Relaxed surfaces of LuMgGaO4 (R3m)

Miller indices refer to the conventional cell with roughly a = 3.4 Å, c = 24.9 Å. A slab's termination, or an adsorbate's site, needn't be the most stable one. Unless it was free, the lattice is the bulk crystal's, which may come from another functional.

A (10-11) slab (4 Ga, 4 Lu, 4 Mg and 16 O atoms), relaxed in r2SCAN with the first 14 atoms held:
28
Lattice="3.4041 0 0 -1.7021 8.364 0 0 0 25.7266" pbc="T T F"
O 1.702 7.568 10.548
Mg 1.702 5.598 10.781
O 1.702 3.362 11.045
Lu 1.702 0.336 11.403
O 0 5.329 11.802
Ga 0 3.41 12.029
O 0 1.533 12.251
O 0 7.914 13.475
Mg 0 5.944 13.708
O 0 3.708 13.973
Lu 0 0.682 14.331
O 1.702 5.676 14.73
Ga 1.702 3.756 14.957
O 1.702 1.879 15.179
O 0 7.173 7.682
Mg 0 5.244 8.045
O 0 3.142 8.181
Lu 1.702 8.194 8.476
O 1.702 5.058 8.929
Ga 1.702 3.028 9.026
O 1.702 1.138 9.316
O 0 0.042 16.585
Mg 1.702 6.408 16.696
O 1.702 3.81 16.853
Lu 1.702 1.358 17.26
O 0 5.864 17.614
Ga 0 4.072 17.732
O 0 2.346 18.316

A (11-20) slab (7 Ga, 7 Lu, 7 Mg and 28 O atoms), relaxed in r2SCAN:
49
Lattice="5.8962 0 0 1.9654 8.3061 0 0 0 25.4524" pbc="T T F"
O 2.049 1.121 7.565
O 1.997 4.684 7.57
O 6.177 7.303 7.66
Lu 5.855 0.346 7.782
O 5.828 2.787 7.763
Mg 6.106 5.387 7.751
Ga 1.83 2.897 7.851
Mg 2.951 5.285 9.247
O 2.896 7.314 9.181
Lu 4.922 8.207 9.21
O 4.933 4.969 9.274
Ga 4.884 2.997 9.369
O 2.968 3.073 9.442
O 4.845 1.065 9.477
O 1.893 1.056 10.967
Ga 1.934 2.959 11.045
O 5.883 3.112 11.035
O 1.958 4.954 11.012
Mg 5.868 5.297 11.047
O 5.834 7.266 11.049
Lu 1.947 8.172 11.04
Lu 2.921 0.088 12.726
O 4.955 1.064 12.726
O 2.911 2.973 12.726
Ga 4.911 2.951 12.726
O 4.865 4.872 12.726
Mg 2.935 5.282 12.726
O 2.975 7.25 12.726
Ga 1.934 2.959 14.407
O 5.883 3.112 14.417
O 1.958 4.954 14.44
Mg 5.868 5.297 14.405
O 5.834 7.266 14.404
Lu 1.947 8.172 14.412
O 1.893 1.056 14.486
O 4.845 1.065 15.975
O 2.968 3.073 16.01
Ga 4.884 2.997 16.084
O 4.933 4.969 16.179
Mg 2.951 5.285 16.206
Lu 4.922 8.207 16.243
O 2.896 7.314 16.271
Ga 1.83 2.897 17.601
Lu 5.855 0.346 17.67
O 5.828 2.787 17.689
Mg 6.106 5.387 17.702
O 6.177 7.303 17.792
O 2.049 1.121 17.887
O 1.997 4.684 17.882

A (10-14) slab (4 Ga, 4 Lu, 4 Mg and 16 O atoms), relaxed in r2SCAN with the first 11 atoms held:
28
Lattice="3.4041 0 0 0 9.1892 0 0 0 25.9233" pbc="T T F"
O 1.702 4.006 11.248
O 0 6.112 11.339
O 0 9.095 12.101
Ga 0 4.365 12.165
Lu 1.702 1.251 12.551
Mg 0 7.302 12.949
O 0 2.656 12.974
O 0 5.267 13.913
O 1.702 7.373 14.003
O 1.702 1.167 14.766
Ga 1.702 5.626 14.83
Mg 0 4.718 8.043
O 1.702 5.135 8.561
O 0 2.941 8.756
O 1.702 7.891 9.489
Ga 1.702 3.009 9.623
Lu 0 9.038 9.983
O 1.702 1.315 10.297
Mg 1.702 6.132 10.301
Lu 0 2.484 15.381
O 1.702 3.9 15.573
Mg 1.702 8.597 15.651
O 1.702 6.314 16.581
O 0 8.487 16.652
Ga 0 6.864 17.41
O 0 2.874 17.491
Lu 1.702 4.159 17.779
O 0 5.494 18.546

A (10-17) slab (5 Ga, 5 Lu, 5 Mg and 20 O atoms), relaxed in r2SCAN with the first 14 atoms held:
35
Lattice="3.4041 0 0 -1.7021 10.7847 0 0 0 27.7642" pbc="T T F"
Ga 0 4.794 12.127
Mg 0 7.834 12.161
O 0 0.457 13.166
O 1.702 8.162 13.165
Lu 1.702 1.872 13.27
O 0 3.338 13.333
O 0 6.099 13.597
Ga 1.702 6.674 14.397
Mg 1.702 9.714 14.432
O 1.702 2.338 15.437
O 0 10.043 15.435
Lu 0 3.752 15.541
O 1.702 5.218 15.603
O 1.702 7.98 15.868
Mg 0 4.621 8.001
O 1.702 5.369 8.206
O 0 3.02 9.115
Ga 1.702 2.85 9.97
Mg 1.702 6.059 10.01
O 1.702 1.333 10.948
O 0 6.325 10.856
O 0 9.337 10.907
O 1.702 4.291 11.221
Lu 1.702 10.544 11.174
Ga 0 8.433 16.635
Mg 1.702 0.836 16.782
O 0 4.143 17.608
O 0 0.874 17.752
O 0 6.945 17.781
Lu 1.702 5.416 17.981
O 0 9.529 18.164
Ga 1.702 10.234 18.833
Lu 0 7.691 19.844
O 1.702 6.373 19.929
O 1.702 9.161 20.259
